Relaxed point defects in Si4O7 (P32)

Each is one defect in a periodic cell, named by the atoms that it adds and removes. Nearby atoms may have rearranged, and its site needn't be the most stable one. Unless it was free, the lattice is the bulk crystal's, which may come from another functional.

One interstitial O atom (O43Si24, charge -2), loosely relaxed in r2SCAN:
67
Lattice="9.5973 0 0 4.7986 8.3115 0 0 0 10.4993" pbc="T T T"
Si 7.293 2.52 0.08
Si 9.34 6.833 0.07
Si 5.021 7.583 0.21
O 8.345 7.985 0.455
O 10.761 3.99 0.589
O 6.341 3.63 0.763
O 5.818 6.231 0.817
O 1.312 0.453 0.972
O 8.408 1.993 1.113
O 2.989 2.216 1.115
O 10.256 6.41 1.327
Si 2.949 0.639 1.657
Si 6.243 4.971 1.664
Si 10.878 5.015 1.819
Si 8.703 0.514 1.87
O 7.698 5.233 2.33
O 12.39 5.26 2.299
O 4.527 0.842 2.424
O 7.19 0.278 2.545
O 5.246 4.69 2.921
O 2.307 0.057 3.111
O 10.05 4.417 3.073
Si 5.778 0.445 3.305
Si 3.77 4.899 3.531
Si 8.529 4.62 3.56
Si 0.808 0.449 3.666
O 7.895 3.223 4.015
O 10.31 7.336 4.074
O 3.277 3.525 4.228
O 1.13 1.874 4.482
O 6.015 1.505 4.55
O 3.76 6.137 4.583
O 8.479 5.632 4.815
Si 7.059 2.527 5.212
Si 2.171 2.858 5.206
Si 9.382 6.881 5.295
Si 4.747 7.238 5.352
O 8.437 8.055 5.825
O 10.928 4.071 5.855
O 6.209 3.64 6.031
O 5.841 6.275 6.125
O 8.164 1.832 6.167
O 2.933 2.138 6.44
O 10.326 6.469 6.539
Si 8.678 0.517 7.042
Si 6.246 4.966 6.963
Si 3.407 0.732 7.074
Si 10.989 5.109 7.083
O 7.745 5.133 7.541
O 12.477 5.407 7.592
O 7.306 0.123 7.854
O 4.785 0.991 7.886
O 2.259 0.062 7.988
O 5.289 4.778 8.242
O 10.12 4.486 8.286
Si 6.008 0.368 8.757
Si 0.896 0.609 8.787
Si 8.597 4.568 8.789
Si 3.853 5.186 8.891
O 1.434 2.085 9.303
O 8.043 3.135 9.265
O 10.325 7.264 9.358
O 3.338 3.87 9.663
O 3.93 6.518 9.762
O 6.351 1.346 9.996
O 8.483 5.569 10.037
Si 2.223 2.958 10.411

One interstitial O atom (O43Si24, charge +1, atomic moments summing to 0.4 μB), loosely relaxed in r2SCAN:
67
Lattice="9.5973 0 0 4.7986 8.3115 0 0 0 10.4993" pbc="T T T"
Si 7.142 2.591 0.057
Si 9.394 6.811 0.067
O 6.357 3.939 0.378
O 8.456 8.035 0.528
O 10.943 4.018 0.552
O 13.522 8.122 0.701
O 5.926 6.456 0.86
O 3.169 2.223 1.189
O 8.152 2.209 1.247
O 10.316 6.425 1.317
Si 6.328 5.059 1.556
Si 3.549 0.767 1.777
Si 10.98 5.044 1.797
Si 8.678 0.815 1.977
O 7.772 5.19 2.246
O 12.488 5.316 2.244
O 4.947 0.958 2.558
O 5.322 4.562 2.708
O 2.381 0.212 2.75
O 7.494 0.283 2.94
O 10.126 4.416 3.013
Si 3.895 4.821 3.401
Si 0.961 0.545 3.492
Si 8.606 4.61 3.505
Si 6.051 0.45 3.617
O 8.062 3.172 4.008
O 3.346 3.468 4.082
O 10.389 7.336 4.199
O 1.25 1.834 4.444
O 4.013 6.011 4.479
O 8.465 5.672 4.722
O 6.228 1.478 4.865
Si 2.236 2.911 5.111
Si 4.867 7.229 5.138
Si 7.18 2.706 5.278
Si 9.336 6.885 5.33
O 6.238 3.932 5.722
O 10.918 4.116 5.671
O 8.391 8.112 5.772
O 5.819 6.5 6.273
O 2.993 2.27 6.392
O 8.216 2.335 6.499
O 10.166 6.416 6.635
Si 6.206 5.055 6.872
Si 3.393 0.837 6.996
Si 10.903 5.032 6.988
O 12.383 5.309 7.52
O 7.651 5.151 7.6
O 2.188 0.275 7.925
O 4.744 1.007 7.859
Si 8.527 1.526 7.856
O 5.216 4.522 8.021
O 7.343 0.462 8.105
O 10.056 4.25 8.148
Si 8.59 4.538 8.733
Si 3.778 4.785 8.676
Si 5.893 0.459 8.833
Si 0.91 0.53 8.877
O 8.071 2.936 9.127
O 3.241 3.416 9.333
O 10.342 7.294 9.347
O 3.903 5.97 9.76
O 1.293 1.679 9.96
O 8.575 5.511 10.009
O 6.108 1.456 10.105
Si 4.86 7.135 10.335
Si 2.281 2.836 10.491

Si in place of one O atom (O41Si25, charge +2), loosely relaxed in r2SCAN:
66
Lattice="9.5973 0 0 4.7986 8.3115 0 0 0 10.4993" pbc="T T T"
Si 2.215 2.797 0.014
Si 7.106 2.54 0.121
O 10.626 3.788 0.519
O 8.366 8.003 0.546
O 5.875 6.338 0.812
O 6.223 3.673 0.851
O 8.081 1.834 1.247
O 10.336 6.384 1.166
O 2.965 2.115 1.292
Si 10.86 4.934 1.615
Si 6.266 5.052 1.689
Si 8.856 0.497 1.765
Si 3.432 0.666 1.812
O 2.868 4.959 1.849
O 7.747 5.267 2.282
O 4.905 0.752 2.545
O 2.372 0.079 2.894
O 12.364 8.124 2.863
O 10.152 4.557 3.016
O 5.237 4.937 2.956
Si 3.659 4.823 3.249
Si 6.111 0.45 3.495
Si 8.629 4.738 3.515
Si 0.951 0.55 3.566
O 8.064 3.364 4.1
O 3.333 3.53 4.143
Si 12.59 6.891 4.211
O 1.187 1.995 4.266
O 10.794 7.292 4.359
O 6.412 1.51 4.618
O 8.568 5.861 4.675
Si 2.163 2.955 5.113
Si 7.245 2.722 5.323
Si 9.47 6.919 5.426
Si 4.786 7.621 5.527
O 10.895 4.184 5.706
O 8.642 8.255 5.672
O 6.155 3.72 5.949
O 5.566 6.289 6.108
O 8.304 2.147 6.41
O 2.819 2.208 6.382
O 10.245 6.436 6.719
Si 6.124 5.006 6.938
Si 3.419 0.84 6.978
Si 10.877 4.993 7.107
Si 8.719 0.782 7.23
O 7.633 5.151 7.516
O 12.378 5.231 7.596
O 2.256 0.069 7.824
O 4.765 1.121 7.811
O 7.327 0.273 7.919
O 9.982 4.271 8.223
O 5.224 4.729 8.25
Si 5.935 0.471 8.723
Si 0.949 0.449 8.77
Si 8.478 4.537 8.764
Si 3.747 4.933 8.856
O 10.239 7.348 9.257
O 7.94 3.136 9.367
O 3.288 3.594 9.621
O 1.429 1.666 9.71
O 3.717 6.24 9.82
O 6.14 1.4 10.032
O 8.435 5.612 9.965
Si 9.328 6.843 10.477
Si 4.827 7.25 10.464

Si in place of one O atom (O41Si25, charge -2), loosely relaxed in r2SCAN:
66
Lattice="9.5973 0 0 4.7986 8.3115 0 0 0 10.4993" pbc="T T T"
Si 9.453 6.931 0.084
Si 4.765 7.28 0.132
O 10.647 3.996 0.478
O 8.446 8.049 0.646
O 6.464 3.674 0.71
O 5.828 6.276 0.885
O 8.465 1.894 0.979
O 2.631 2.05 1.173
O 10.404 6.434 1.292
Si 6.266 4.95 1.688
Si 10.917 4.973 1.738
Si 8.653 0.491 1.87
Si 3.294 0.756 1.854
O 2.889 4.861 2.024
O 7.717 5.258 2.327
O 7.112 0.338 2.435
O 4.666 1.21 2.57
O 2.213 0.06 2.841
O 5.255 4.585 2.89
O 10.068 4.471 3.021
Si 5.867 0.527 3.434
Si 3.715 4.765 3.475
Si 8.559 4.645 3.557
Si 0.805 0.399 3.675
O 7.957 3.228 4.023
O 9.972 7.484 3.977
O 3.284 3.306 4.154
O 1.116 1.853 4.366
O 6.224 1.454 4.715
O 8.417 5.649 4.801
Si 12.561 6.38 4.826
Si 2.105 2.842 5.167
Si 7.196 2.6 5.313
Si 9.218 6.953 5.302
Si 4.848 7.299 5.453
O 10.791 4.026 5.753
O 8.219 8.11 5.789
O 6.265 3.693 6.059
O 8.315 2.01 6.324
O 5.902 6.365 6.366
O 2.753 2.141 6.497
O 10.136 6.599 6.567
Si 11.188 5.304 6.733
Si 8.787 0.577 7.024
Si 3.336 0.76 7.081
Si 6.298 4.983 7.057
O 7.81 5.166 7.553
O 12.601 5.228 7.567
O 7.362 0.111 7.739
O 4.8 1.018 7.737
O 10.312 4.684 8.125
O 2.324 0.083 8.155
O 5.377 4.659 8.369
Si 6.062 0.481 8.61
Si 8.835 4.704 8.703
Si 0.858 0.489 8.83
Si 3.851 4.919 8.871
O 8.307 3.279 9.273
O 10.404 7.49 9.422
O 1.232 1.942 9.467
O 6.439 1.574 9.736
O 3.337 3.596 9.659
O 3.775 6.227 9.839
O 8.604 5.73 9.953
Si 2.088 2.897 10.413
Si 7.433 2.622 10.452

Si in place of one O atom (O41Si25, charge +1, atomic moments summing to 0.5 μB), loosely relaxed in r2SCAN:
66
Lattice="9.5973 0 0 4.7986 8.3115 0 0 0 10.4993" pbc="T T T"
Si 2.162 2.888 0
Si 7.189 2.456 0.077
Si 4.801 7.218 0.06
O 8.466 8.081 0.507
O 10.643 3.886 0.611
O 6.277 3.593 0.754
O 5.862 6.238 0.812
O 8.107 1.717 1.22
O 3.026 2.209 1.196
O 10.392 6.45 1.199
Si 6.293 4.933 1.648
Si 3.564 0.798 1.743
Si 10.883 5.012 1.732
Si 8.832 0.405 1.876
O 12.477 5.017 1.997
O 7.767 5.18 2.247
O 5.063 1.021 2.379
O 2.511 0.192 2.836
O 5.31 4.698 2.914
O 12.349 8.099 2.989
O 10.124 4.618 3.097
Si 3.769 4.852 3.349
Si 6.021 0.413 3.506
Si 8.574 4.662 3.541
Si 1.092 0.585 3.574
O 8.045 3.223 4.026
O 10.152 7.391 4.089
O 1.273 2.076 4.189
O 3.398 3.594 4.294
Si 12.85 6.878 4.342
O 6.366 1.408 4.705
O 8.34 5.683 4.772
Si 2.174 2.988 5.167
Si 7.256 2.629 5.306
Si 9.208 6.914 5.323
Si 5.047 7.678 5.522
O 10.838 4.162 5.745
O 8.254 8.122 5.763
O 6.235 3.68 5.969
O 5.705 6.281 6.104
O 8.368 2.099 6.37
O 2.747 2.183 6.451
O 10.141 6.499 6.565
Si 6.165 4.974 6.94
Si 3.314 0.794 7.045
Si 10.833 5.119 7.041
Si 8.776 0.734 7.2
O 12.339 5.398 7.523
O 7.619 5.134 7.621
O 4.755 1.02 7.734
O 7.329 0.189 7.754
O 2.227 0.107 8.04
O 10.026 4.409 8.241
O 5.149 4.711 8.169
Si 5.971 0.397 8.608
Si 8.531 4.56 8.827
Si 3.686 4.998 8.774
Si 0.871 0.48 8.903
O 10.294 7.295 9.222
O 8.086 3.116 9.399
O 3.163 3.666 9.512
O 1.282 1.769 9.78
O 3.715 6.26 9.797
O 6.249 1.359 9.88
O 8.47 5.633 10.032
Si 9.393 6.868 10.489

Si in place of one O atom (O41Si25, charge -1, atomic moments summing to 0.4 μB), loosely relaxed in r2SCAN:
66
Lattice="9.5973 0 0 4.7986 8.3115 0 0 0 10.4993" pbc="T T T"
Si 7.301 2.532 0.036
Si 9.397 6.906 0.047
Si 4.797 7.276 0.105
O 10.681 4.008 0.53
O 8.436 8.087 0.561
O 6.342 3.645 0.7
O 5.838 6.271 0.877
O 8.358 1.904 1.092
O 2.833 2.17 1.166
O 10.363 6.461 1.262
Si 6.268 4.938 1.672
Si 3.412 0.808 1.791
Si 10.925 5.031 1.756
Si 8.704 0.48 1.874
O 2.901 5.016 2.053
O 7.743 5.195 2.28
O 7.244 0.12 2.543
O 4.832 1.161 2.473
O 2.327 0.157 2.808
O 5.29 4.603 2.903
O 10.103 4.526 3.053
Si 5.937 0.454 3.43
Si 8.571 4.626 3.538
Si 3.768 4.837 3.465
Si 0.92 0.498 3.622
O 8.009 3.195 4.012
O 9.973 7.452 3.977
O 3.351 3.403 4.182
O 1.181 1.959 4.314
O 6.284 1.405 4.695
O 8.389 5.627 4.791
Si 12.689 6.53 4.761
Si 2.175 2.896 5.162
Si 7.222 2.579 5.289
Si 9.217 6.913 5.29
Si 4.967 7.457 5.457
O 10.859 4.078 5.778
O 8.265 8.09 5.813
O 6.261 3.683 5.983
O 5.963 6.372 6.235
O 8.324 2.024 6.344
O 2.812 2.162 6.47
O 10.14 6.494 6.55
Si 6.256 4.98 6.959
Si 10.921 5.142 6.986
Si 8.812 0.62 7.088
Si 3.372 0.777 7.077
O 7.724 5.118 7.594
O 12.408 5.375 7.55
O 4.833 1.02 7.739
O 7.386 0.123 7.785
O 2.332 0.134 8.14
O 5.231 4.711 8.191
O 10.133 4.495 8.25
Si 6.048 0.412 8.632
Si 8.635 4.613 8.809
Si 3.762 4.993 8.794
Si 0.882 0.501 8.857
O 8.151 3.175 9.327
O 10.324 7.357 9.307
O 3.249 3.65 9.531
O 1.218 1.899 9.613
O 3.77 6.259 9.807
O 6.361 1.405 9.871
O 8.498 5.681 10.014
Si 2.119 2.926 10.434

O in place of one Si atom (O43Si23, charge +2), loosely relaxed in r2SCAN:
66
Lattice="9.5973 0 0 4.7986 8.3115 0 0 0 10.4993" pbc="T T T"
Si 7.22 2.553 0.069
Si 9.258 6.869 0.07
O 8.285 8.108 0.421
O 10.949 4.236 0.504
O 4.411 6.165 0.479
O 5.894 6.248 0.538
O 6.164 3.587 0.727
O 8.363 2.203 1.204
O 2.748 2.169 1.262
O 10.034 6.487 1.432
Si 6.189 4.968 1.566
Si 3.201 0.695 1.735
Si 10.839 5.153 1.822
O 7.637 5.144 2.267
O 12.253 5.584 2.404
O 1.99 0.031 2.611
O 4.544 0.874 2.609
Si 8.483 1.504 2.648
O 7.229 0.504 2.822
O 5.16 4.963 2.794
O 10.019 4.286 2.94
Si 5.768 0.428 3.532
Si 8.525 4.555 3.454
Si 3.728 5.128 3.497
Si 0.886 0.543 3.693
O 7.958 2.955 3.799
O 3.317 3.699 4.098
O 10.333 7.268 4.127
O 1.538 1.742 4.549
O 3.78 6.272 4.648
O 5.926 1.499 4.759
O 8.496 5.502 4.752
Si 7.027 2.564 5.209
Si 2.437 2.917 5.173
Si 9.382 6.749 5.327
Si 4.8 7.312 5.365
O 6.349 3.905 5.709
O 8.458 7.972 5.825
O 10.978 3.882 5.914
O 8.124 1.918 6.204
O 3.463 2.292 6.254
O 5.826 6.436 6.281
O 10.323 6.328 6.555
Si 3.652 0.846 6.922
Si 6.299 5.02 6.893
Si 8.584 0.537 6.959
Si 10.976 4.97 7.102
O 7.768 5.172 7.524
O 12.483 5.247 7.584
O 2.269 0.572 7.766
O 7.419 0.042 7.937
O 4.94 0.919 7.865
O 5.332 4.466 8.065
O 10.094 4.343 8.304
Si 0.919 1.124 8.369
Si 3.911 4.786 8.735
Si 6.083 0.294 8.82
Si 8.569 4.577 8.794
O 7.986 3.148 9.272
O 10.336 7.219 9.418
O 3.382 3.491 9.536
O 4.002 6.224 9.603
O 1.165 1.953 9.692
O 8.422 5.601 10.028
O 6.421 1.253 10.073
Si 2.187 2.969 10.493

O in place of one Si atom (O43Si23, charge -2), loosely relaxed in r2SCAN:
66
Lattice="9.5973 0 0 4.7986 8.3115 0 0 0 10.4993" pbc="T T T"
Si 7.163 2.602 0.034
Si 9.313 6.916 0.063
O 2.877 3.512 0.238
O 11.186 4.205 0.309
O 8.35 8.081 0.61
O 6.161 3.698 0.711
O 5.806 6.346 0.876
O 8.197 2.073 1.144
O 10.292 6.448 1.266
Si 8.791 0.623 1.715
Si 6.227 5.013 1.662
Si 11.039 5.083 1.7
Si 3.295 0.516 2.043
O 2.127 1.616 2.091
O 7.74 5.126 2.214
O 12.486 5.368 2.3
O 4.803 0.985 2.501
O 7.428 0.175 2.604
O 10.13 4.394 2.851
O 5.305 4.772 2.974
O 7.287 7.87 3.129
Si 1.137 0.636 3.284
Si 6.058 0.464 3.395
Si 8.638 4.614 3.444
Si 3.819 4.99 3.565
O 8.104 3.222 4.034
O 10.36 7.406 4.093
O 3.334 3.603 4.233
O 1.304 1.795 4.479
O 6.279 1.512 4.616
O 3.747 6.218 4.594
O 8.562 5.668 4.666
Si 4.803 7.407 5.148
Si 2.22 2.899 5.174
Si 7.251 2.62 5.271
Si 9.348 6.943 5.258
O 10.872 4.077 5.753
O 8.397 8.11 5.816
O 6.32 3.765 5.944
O 5.831 6.408 6.043
O 8.273 1.978 6.338
O 2.987 2.247 6.439
O 10.245 6.477 6.518
Si 6.216 5.099 6.869
Si 8.722 0.495 6.989
Si 10.865 5.08 7.013
Si 3.405 0.821 7.071
O 12.352 5.358 7.545
O 7.652 5.331 7.567
O 7.344 0.105 7.849
O 4.855 1.061 7.756
O 2.292 0.258 8.079
O 5.183 4.796 8.09
O 9.983 4.447 8.192
Si 6.011 0.419 8.68
Si 0.774 0.498 8.788
Si 8.501 4.652 8.764
Si 3.736 4.999 8.77
O 7.834 3.28 9.231
O 10.222 7.365 9.311
O 3.239 3.515 9.364
O 10.228 1.709 9.772
O 3.694 6.125 9.911
O 6.276 1.386 9.951
O 8.464 5.649 10.037
Si 4.761 7.295 10.483

O in place of one Si atom (O43Si23, charge -4), loosely relaxed in r2SCAN:
66
Lattice="9.5973 0 0 4.7986 8.3115 0 0 0 10.4993" pbc="T T T"
Si 7.019 2.935 0.135
O 8.851 0.278 0.151
O 10.91 3.898 0.441
O 8.529 8.069 0.64
O 6.13 4.209 0.651
O 10.449 6.41 1.122
O 3.082 2.207 1.179
O 7.942 2.361 1.348
Si 8.663 0.846 1.629
Si 11.034 4.994 1.608
Si 3.53 0.812 1.832
Si 6.087 5.268 1.947
O 5.561 6.766 2.039
O 12.48 5.131 2.264
O 7.674 5.257 2.339
O 7.428 0.129 2.482
O 4.953 1.078 2.555
O 10.085 4.469 2.835
O 2.472 0.203 2.856
O 5.257 4.397 3.076
Si 0.839 0.136 3.251
Si 6.157 0.425 3.404
Si 8.628 4.662 3.469
Si 3.744 4.716 3.563
O 8.087 3.275 4.048
O 10.466 7.331 4.022
O 3.151 3.335 4.166
O 1.051 1.613 4.276
O 3.686 5.955 4.604
O 6.468 1.391 4.655
O 8.596 5.708 4.7
Si 1.991 2.623 5.08
Si 4.614 7.219 5.242
Si 7.305 2.617 5.295
Si 9.51 6.907 5.257
O 10.722 3.884 5.668
O 8.636 8.135 5.737
O 6.269 3.692 5.923
O 5.753 6.298 6.062
O 2.732 1.995 6.362
O 8.375 2.082 6.356
O 10.43 6.354 6.456
Si 10.943 4.891 6.914
Si 6.163 4.994 6.908
Si 3.48 0.732 7.084
Si 8.858 0.655 7.177
O 12.46 4.983 7.364
O 7.663 5.201 7.49
O 4.955 1.278 7.606
O 7.381 0.392 7.909
O 5.212 4.618 8.144
O 10.033 4.393 8.157
O 7.501 8.277 8.177
Si 6.027 0.726 8.678
Si 8.559 4.699 8.723
Si 3.689 4.723 8.788
O 3.247 3.173 9.213
O 10.352 7.625 9.297
O 7.97 3.371 9.392
Si 0.564 0.01 9.484
O 1.261 1.522 9.897
O 6.114 1.767 9.949
O 3.398 5.714 9.931
O 8.59 5.792 9.891
Si 2.231 2.677 10.359
Si 9.482 6.989 10.464

O in place of one Si atom (O43Si23, charge +1, atomic moments summing to 0.5 μB), loosely relaxed in r2SCAN:
66
Lattice="9.5973 0 0 4.7986 8.3115 0 0 0 10.4993" pbc="T T T"
Si 9.284 6.898 0.042
Si 7.222 2.562 0.053
O 8.309 8.115 0.447
O 10.954 4.212 0.463
O 4.346 6.078 0.508
O 5.83 6.227 0.57
O 6.156 3.571 0.739
O 2.776 2.192 1.214
O 8.364 2.221 1.189
O 10.096 6.483 1.377
Si 6.158 4.946 1.583
Si 3.212 0.734 1.732
Si 10.846 5.118 1.781
O 7.611 5.161 2.265
O 12.245 5.491 2.431
O 1.998 0.08 2.606
O 4.549 0.913 2.618
Si 8.487 1.528 2.638
O 7.225 0.533 2.803
O 5.148 4.896 2.825
O 9.986 4.28 2.891
Si 8.512 4.569 3.444
Si 5.776 0.461 3.536
Si 3.722 5.077 3.541
Si 0.869 0.55 3.685
O 7.96 2.972 3.806
O 10.337 7.29 4.107
O 3.344 3.66 4.195
O 1.485 1.774 4.54
O 3.77 6.265 4.64
O 8.501 5.538 4.725
O 5.946 1.515 4.768
Si 7.066 2.552 5.247
Si 2.371 2.916 5.23
Si 9.37 6.798 5.307
Si 4.765 7.336 5.371
O 6.367 3.896 5.723
O 8.456 8.039 5.773
O 10.923 3.969 5.857
O 8.17 1.928 6.222
O 5.852 6.439 6.21
O 3.278 2.274 6.394
O 10.294 6.38 6.551
Si 6.301 5.046 6.871
Si 8.74 0.574 7.031
Si 3.622 0.816 6.99
Si 10.95 5.014 7.083
O 7.764 5.203 7.512
O 12.466 5.267 7.553
O 5.029 0.967 7.76
O 7.477 0.054 7.919
O 2.439 0.345 7.97
O 5.321 4.529 8.047
O 10.089 4.412 8.303
Si 0.98 0.645 8.644
Si 3.884 4.79 8.708
Si 6.131 0.322 8.752
Si 8.565 4.612 8.785
O 7.96 3.2 9.269
O 10.323 7.27 9.365
O 3.392 3.476 9.485
O 1.184 1.96 9.601
O 3.913 6.182 9.645
O 6.431 1.268 10.038
O 8.42 5.643 10.015
Si 2.173 2.936 10.412

O in place of one Si atom (O43Si23, charge -1, atomic moments summing to 0.4 μB), loosely relaxed in r2SCAN:
66
Lattice="9.5973 0 0 4.7986 8.3115 0 0 0 10.4993" pbc="T T T"
Si 7.092 2.634 0.025
Si 9.385 6.906 0.041
O 2.833 3.454 0.141
O 11.119 4.091 0.342
O 8.46 8.106 0.577
O 6.134 3.752 0.7
O 5.754 6.356 0.908
O 8.114 2.062 1.118
O 10.394 6.451 1.218
Si 8.847 0.635 1.539
Si 6.211 5.035 1.69
Si 11.063 5.056 1.684
Si 3.505 0.62 1.964
O 2.477 1.891 1.953
O 7.731 5.185 2.21
O 12.508 5.306 2.302
O 5.003 0.994 2.464
O 7.61 0.162 2.659
Si 1.314 1.067 2.843
O 10.113 4.418 2.831
O 5.319 4.775 3.024
O 7.251 8.118 2.971
Si 6.214 0.44 3.41
Si 8.631 4.659 3.435
Si 3.817 4.946 3.587
O 8.101 3.271 4.034
O 10.381 7.427 4.105
O 1.25 1.877 4.268
O 3.35 3.565 4.277
O 8.539 5.729 4.639
O 6.392 1.461 4.661
O 3.685 6.156 4.656
Si 2.148 2.901 5.132
Si 7.314 2.622 5.281
Si 9.35 6.972 5.262
Si 4.643 7.268 5.419
O 10.81 4.094 5.697
O 8.332 8.078 5.841
O 6.343 3.709 5.994
O 5.746 6.33 6.199
O 8.383 2.011 6.339
O 2.77 2.171 6.425
O 10.243 6.49 6.52
Si 6.213 5 6.958
Si 10.86 5.08 6.976
Si 8.703 0.592 7.133
Si 3.296 0.796 7.081
O 12.374 5.337 7.465
O 7.651 5.304 7.608
O 4.74 1.086 7.752
O 7.272 0.231 7.856
O 2.226 0.267 8.169
O 10.007 4.426 8.176
O 5.179 4.68 8.166
Si 5.916 0.484 8.671
Si 3.69 4.927 8.731
Si 8.537 4.64 8.783
Si 0.745 0.404 8.938
O 3.08 3.468 9.239
O 7.885 3.253 9.252
O 10.248 7.373 9.267
O 6.16 1.463 9.929
O 3.62 6.004 9.92
O 8.515 5.643 10.047
O 10.247 1.331 10.231
Si 4.658 7.185 10.489

O in place of one Si atom (O43Si23, charge -3, atomic moments summing to 0.5 μB), loosely relaxed in r2SCAN:
66
Lattice="9.5973 0 0 4.7986 8.3115 0 0 0 10.4993" pbc="T T T"
Si 9.495 6.963 0.05
O 9.073 0.366 0.05
Si 7.021 2.937 0.135
O 10.922 4.01 0.445
O 8.498 8.081 0.603
O 6.139 4.204 0.694
O 2.921 2.148 1.186
O 7.965 2.323 1.311
O 10.428 6.442 1.252
Si 8.707 0.811 1.56
Si 11.047 5.02 1.684
Si 3.504 0.798 1.83
Si 6.124 5.246 2.005
O 5.595 6.754 2.113
O 12.532 5.123 2.262
O 7.429 0.1 2.406
O 7.714 5.234 2.368
O 4.957 1.11 2.487
O 2.503 0.149 2.892
O 10.137 4.454 2.903
O 5.286 4.396 3.148
Si 0.842 0.107 3.216
Si 6.158 0.433 3.342
Si 8.664 4.641 3.507
Si 3.76 4.717 3.595
O 10.365 7.406 4.033
O 8.154 3.234 4.054
O 1.051 1.607 4.211
O 3.146 3.348 4.206
O 6.523 1.365 4.615
O 3.67 5.981 4.614
O 8.605 5.675 4.741
Si 1.95 2.618 5.055
Si 4.7 7.152 5.232
Si 7.409 2.535 5.29
Si 9.493 6.893 5.295
O 10.685 3.859 5.679
O 8.519 7.985 5.92
O 6.417 3.585 6.016
O 5.832 6.198 5.99
O 8.514 1.934 6.301
O 2.631 1.935 6.354
O 10.499 6.35 6.431
Si 6.265 4.946 6.905
Si 10.97 4.875 6.906
Si 3.238 0.658 7.136
Si 8.703 0.507 7.176
O 2.906 4.905 7.316
O 7.735 5.262 7.516
O 7.167 0.461 7.797
O 4.615 1.126 7.875
O 5.287 4.635 8.128
O 6.957 8.301 8.096
O 10.077 4.415 8.181
Si 5.905 0.696 8.748
Si 3.766 4.832 8.745
Si 8.603 4.702 8.751
Si 0.634 0.303 9.153
O 3.38 3.345 9.369
O 7.962 3.378 9.382
O 10.404 7.564 9.39
O 1.273 1.792 9.6
O 3.509 5.993 9.721
O 8.611 5.778 9.942
O 6.096 1.773 9.959
Si 2.24 2.8 10.351
